Relaxed surfaces of Cu2Al (Cmcm)

Miller indices refer to the conventional cell with roughly a = 7.9 Å, b = 4.4 Å, c = 4.2 Å. A slab's termination, or an adsorbate's site, needn't be the most stable one. Unless it was free, the lattice is the bulk crystal's, which may come from another functional.

A (010) slab (8 Al and 16 Cu atoms), relaxed in RPBE:
24
Lattice="4.3272 0 0 0 8.0212 0 0 0 21.5611" pbc="T T F"
Cu 1.082 1.333 7.22
Al 1.082 4.011 7.184
Cu 1.082 6.688 7.22
Al 3.245 0 7.493
Cu 3.245 2.672 7.586
Cu 3.245 5.349 7.586
Al 1.082 0 9.429
Cu 1.082 2.679 9.432
Cu 1.082 5.342 9.432
Al 3.245 4.011 9.832
Cu 3.245 1.328 9.895
Cu 3.245 6.693 9.895
Cu 1.082 1.328 11.666
Al 1.082 4.011 11.729
Cu 1.082 6.693 11.666
Al 3.245 0 12.132
Cu 3.245 2.679 12.129
Cu 3.245 5.342 12.129
Cu 1.082 2.672 13.975
Cu 1.082 5.349 13.975
Al 1.082 0 14.068
Cu 3.245 1.333 14.341
Cu 3.245 6.688 14.341
Al 3.245 4.011 14.377

A (010) slab with H added as an adsorbate (16 Al, 32 Cu and 1 H atoms), relaxed in RPBE with the first 24 atoms held:
49
Lattice="-8.6543 0 0 -4.3272 -8.0212 0 0 0 21.5611" pbc="T T F"
Al -7.573 -4.011 5.934
Al -3.245 -4.011 5.934
Cu -11.9 -6.688 5.97
Cu -7.573 -6.688 5.97
Cu -7.573 -1.333 5.97
Cu -3.245 -1.333 5.97
Al -5.409 0 6.243
Al -1.082 0 6.243
Cu -9.736 -5.349 6.336
Cu -5.409 -5.349 6.336
Cu -9.736 -2.672 6.336
Cu -5.409 -2.672 6.336
Cu -7.573 -5.342 8.182
Cu -3.245 -5.342 8.182
Cu -7.573 -2.679 8.182
Cu -3.245 -2.679 8.182
Al -7.573 0 8.179
Al -3.245 0 8.179
Cu -9.736 -6.693 8.645
Cu -5.409 -6.693 8.645
Al -9.736 -4.011 8.582
Al -5.409 -4.011 8.582
Cu -5.409 -1.328 8.645
Cu -1.082 -1.328 8.645
Cu -11.915 -6.697 10.412
Cu -7.581 -6.686 10.417
Cu -7.566 -1.321 10.409
Cu -3.249 -1.332 10.449
Al -7.57 -4.019 10.472
Al -3.249 -3.993 10.504
Cu -9.717 -2.673 10.848
Al -9.745 -8.006 10.885
Cu -9.753 -5.339 10.871
Cu -5.412 -5.347 10.88
Cu -5.414 -2.676 10.887
Al -1.091 -0.007 10.889
Cu -3.259 -5.361 12.702
Cu -7.571 -5.334 12.739
Cu -7.571 -2.671 12.692
Al -11.916 -8.02 12.818
Al -7.594 -7.977 12.81
Cu -3.271 -2.66 12.796
Cu -9.756 -6.679 13.1
Cu -5.42 -6.68 13.098
Al -9.722 -4.028 13.087
Al -5.418 -4.01 13.133
Cu -5.427 -1.315 13.087
Cu -1.099 -1.314 13.124
H -1.979 -2.559 13.945

A (010) slab with H added as an adsorbate (16 Al, 32 Cu and 1 H atoms), relaxed in RPBE with the first 24 atoms held:
49
Lattice="-8.6543 0 0 -4.3272 -8.0212 0 0 0 21.5611" pbc="T T F"
Al -7.573 -4.011 5.934
Al -3.245 -4.011 5.934
Cu -11.9 -6.688 5.97
Cu -7.573 -6.688 5.97
Cu -7.573 -1.333 5.97
Cu -3.245 -1.333 5.97
Al -5.409 0 6.243
Al -1.082 0 6.243
Cu -9.736 -5.349 6.336
Cu -5.409 -5.349 6.336
Cu -9.736 -2.672 6.336
Cu -5.409 -2.672 6.336
Cu -7.573 -5.342 8.182
Cu -3.245 -5.342 8.182
Cu -7.573 -2.679 8.182
Cu -3.245 -2.679 8.182
Al -7.573 0 8.179
Al -3.245 0 8.179
Cu -9.736 -6.693 8.645
Cu -5.409 -6.693 8.645
Al -9.736 -4.011 8.582
Al -5.409 -4.011 8.582
Cu -5.409 -1.328 8.645
Cu -1.082 -1.328 8.645
Cu -11.896 -6.691 10.418
Cu -7.566 -6.696 10.424
Cu -7.566 -1.325 10.424
Cu -3.242 -1.33 10.418
Al -7.573 -4.011 10.478
Al -3.242 -4.011 10.455
Al -9.727 -8.019 10.88
Cu -9.741 -5.343 10.884
Cu -5.395 -5.34 10.876
Cu -9.741 -2.678 10.884
Cu -5.395 -2.681 10.876
Al -1.072 -0.002 10.88
Cu -7.527 -5.375 12.729
Cu -3.199 -5.37 12.729
Cu -3.199 -2.652 12.729
Cu -7.527 -2.647 12.729
Al -11.87 -8.007 12.834
Al -3.216 -0.014 12.834
Cu -9.69 -6.688 13.097
Cu -5.386 -6.707 13.075
Al -9.628 -4.011 13.096
Al -5.428 -4.011 13.076
Cu -5.386 -1.315 13.075
Cu -1.036 -1.334 13.097
H -3.611 -4.011 13.71

A (010) slab with H added as an adsorbate (16 Al, 32 Cu and 1 H atoms), relaxed in RPBE with the first 24 atoms held:
49
Lattice="-8.6543 0 0 -4.3272 -8.0212 0 0 0 21.5611" pbc="T T F"
Al -7.573 -4.011 5.934
Al -3.245 -4.011 5.934
Cu -11.9 -6.688 5.97
Cu -7.573 -6.688 5.97
Cu -7.573 -1.333 5.97
Cu -3.245 -1.333 5.97
Al -5.409 0 6.243
Al -1.082 0 6.243
Cu -9.736 -5.349 6.336
Cu -5.409 -5.349 6.336
Cu -9.736 -2.672 6.336
Cu -5.409 -2.672 6.336
Cu -7.573 -5.342 8.182
Cu -3.245 -5.342 8.182
Cu -7.573 -2.679 8.182
Cu -3.245 -2.679 8.182
Al -7.573 0 8.179
Al -3.245 0 8.179
Cu -9.736 -6.693 8.645
Cu -5.409 -6.693 8.645
Al -9.736 -4.011 8.582
Al -5.409 -4.011 8.582
Cu -5.409 -1.328 8.645
Cu -1.082 -1.328 8.645
Cu -11.9 -6.696 10.446
Cu -7.573 -6.675 10.391
Cu -7.573 -1.327 10.414
Cu -3.245 -1.321 10.419
Al -7.573 -3.998 10.501
Al -3.245 -4.004 10.487
Cu -9.736 -5.343 10.85
Cu -5.409 -5.343 10.85
Cu -9.744 -2.668 10.888
Cu -5.402 -2.668 10.888
Al -5.41 -0.006 10.888
Al -1.081 -0.006 10.888
Cu -7.573 -5.341 12.741
Cu -3.245 -5.342 12.736
Cu -3.245 -2.707 12.742
Al -7.573 -7.926 12.765
Cu -7.573 -2.671 12.758
Al -7.573 -0.012 12.856
Cu -9.75 -6.678 13.077
Cu -5.395 -6.678 13.077
Al -9.723 -4.031 13.101
Al -5.422 -4.031 13.101
Cu -5.398 -1.327 13.109
Cu -1.093 -1.327 13.109
H -3.245 -1.44 13.815

A (010) slab with CH3 added as an adsorbate (16 Al, 1 C, 32 Cu and 3 H atoms), relaxed in RPBE with the first 24 atoms held:
52
Lattice="-8.6543 0 0 -4.3272 -8.0212 0 0 0 21.5611" pbc="T T F"
Al -7.573 -4.011 5.934
Al -3.245 -4.011 5.934
Cu -11.9 -6.688 5.97
Cu -7.573 -6.688 5.97
Cu -7.573 -1.333 5.97
Cu -3.245 -1.333 5.97
Al -5.409 0 6.243
Al -1.082 0 6.243
Cu -9.736 -5.349 6.336
Cu -5.409 -5.349 6.336
Cu -9.736 -2.672 6.336
Cu -5.409 -2.672 6.336
Cu -7.573 -5.342 8.182
Cu -3.245 -5.342 8.182
Cu -7.573 -2.679 8.182
Cu -3.245 -2.679 8.182
Al -7.573 0 8.179
Al -3.245 0 8.179
Cu -9.736 -6.693 8.645
Cu -5.409 -6.693 8.645
Al -9.736 -4.011 8.582
Al -5.409 -4.011 8.582
Cu -5.409 -1.328 8.645
Cu -1.082 -1.328 8.645
Cu -11.884 -6.694 10.406
Cu -7.588 -6.694 10.404
Cu -7.589 -1.328 10.405
Cu -3.23 -1.328 10.406
Al -7.573 -4.01 10.454
Al -3.244 -4.01 10.453
Al -5.409 -8.01 10.884
Cu -5.408 -5.344 10.858
Cu -5.409 -2.678 10.858
Al -5.409 -0.012 10.883
Cu -9.736 -5.304 11.027
Cu -9.736 -2.718 11.027
Cu -7.585 -5.343 12.675
Cu -3.236 -5.34 12.677
Cu -7.586 -2.681 12.678
Cu -3.235 -2.683 12.68
Al -7.575 -0.002 12.821
Al -3.246 -0.002 12.822
Cu -9.738 -6.748 13.087
Cu -5.411 -6.666 13.089
Al -5.411 -4.012 13.111
Cu -5.411 -1.358 13.09
Cu -1.084 -1.278 13.093
Al -9.741 -4.011 13.562
C -9.725 -4.038 15.583
H -9.884 -5.059 15.961
H -8.759 -3.674 15.962
H -1.872 -3.397 15.98

A (010) slab with CH3 added as an adsorbate (16 Al, 1 C, 32 Cu and 3 H atoms), relaxed in RPBE with the first 24 atoms held:
52
Lattice="-8.6543 0 0 -4.3272 -8.0212 0 0 0 21.5611" pbc="T T F"
Al -7.573 -4.011 5.934
Al -3.245 -4.011 5.934
Cu -11.9 -6.688 5.97
Cu -7.573 -6.688 5.97
Cu -7.573 -1.333 5.97
Cu -3.245 -1.333 5.97
Al -5.409 0 6.243
Al -1.082 0 6.243
Cu -9.736 -5.349 6.336
Cu -5.409 -5.349 6.336
Cu -9.736 -2.672 6.336
Cu -5.409 -2.672 6.336
Cu -7.573 -5.342 8.182
Cu -3.245 -5.342 8.182
Cu -7.573 -2.679 8.182
Cu -3.245 -2.679 8.182
Al -7.573 0 8.179
Al -3.245 0 8.179
Cu -9.736 -6.693 8.645
Cu -5.409 -6.693 8.645
Al -9.736 -4.011 8.582
Al -5.409 -4.011 8.582
Cu -5.409 -1.328 8.645
Cu -1.082 -1.328 8.645
Cu -7.569 -6.691 10.403
Cu -7.571 -1.329 10.415
Cu -3.278 -1.321 10.425
Cu -11.919 -6.7 10.459
Al -7.596 -4.005 10.502
Al -3.246 -4.003 10.458
Cu -5.427 -5.336 10.848
Cu -5.419 -2.695 10.822
Al -9.755 -7.992 10.907
Cu -9.756 -5.364 10.924
Cu -9.749 -2.661 10.857
Al -1.096 -0.012 10.872
Cu -7.648 -5.351 12.728
Cu -3.3 -5.282 12.675
Cu -3.249 -2.676 12.725
Cu -7.602 -2.632 12.74
Al -7.618 -8.012 12.813
Al -11.918 -8.016 12.959
Cu -5.484 -6.676 13.016
Cu -5.402 -1.387 13.001
Al -9.746 -3.956 13.096
Al -5.473 -4.004 13.082
Cu -1.106 -1.299 13.1
Cu -9.837 -6.679 13.221
C -11.116 -7.035 14.926
H -11.561 -7.975 15.295
H -11.743 -6.199 15.252
H -10.126 -6.964 15.417

A (010) slab (16 Al and 32 Cu atoms), relaxed in RPBE with the first 24 atoms held:
48
Lattice="-8.6543 0 0 -4.3272 -8.0212 0 0 0 21.5611" pbc="T T F"
Al -7.573 -4.011 5.934
Al -3.245 -4.011 5.934
Cu -11.9 -6.688 5.97
Cu -7.573 -6.688 5.97
Cu -7.573 -1.333 5.97
Cu -3.245 -1.333 5.97
Al -5.409 0 6.243
Al -1.082 0 6.243
Cu -9.736 -5.349 6.336
Cu -5.409 -5.349 6.336
Cu -9.736 -2.672 6.336
Cu -5.409 -2.672 6.336
Cu -7.573 -5.342 8.182
Cu -3.245 -5.342 8.182
Cu -7.573 -2.679 8.182
Cu -3.245 -2.679 8.182
Al -7.573 0 8.179
Al -3.245 0 8.179
Cu -9.736 -6.693 8.645
Cu -5.409 -6.693 8.645
Al -9.736 -4.011 8.582
Al -5.409 -4.011 8.582
Cu -5.409 -1.328 8.645
Cu -1.082 -1.328 8.645
Cu -11.9 -6.695 10.419
Cu -7.573 -6.695 10.419
Cu -7.573 -1.326 10.419
Cu -3.246 -1.326 10.419
Al -7.573 -4.011 10.485
Al -3.246 -4.011 10.485
Cu -9.736 -5.344 10.877
Cu -5.409 -5.344 10.877
Cu -9.736 -2.677 10.877
Cu -5.409 -2.677 10.877
Al -5.409 0 10.886
Al -1.082 0 10.886
Cu -7.573 -5.346 12.731
Cu -3.246 -5.346 12.731
Cu -7.573 -2.675 12.731
Cu -3.246 -2.675 12.731
Al -7.573 0 12.832
Al -3.246 0 12.832
Cu -9.737 -6.69 13.09
Cu -5.41 -6.689 13.091
Al -9.737 -4.011 13.117
Al -5.41 -4.011 13.118
Cu -5.41 -1.332 13.091
Cu -1.082 -1.331 13.089
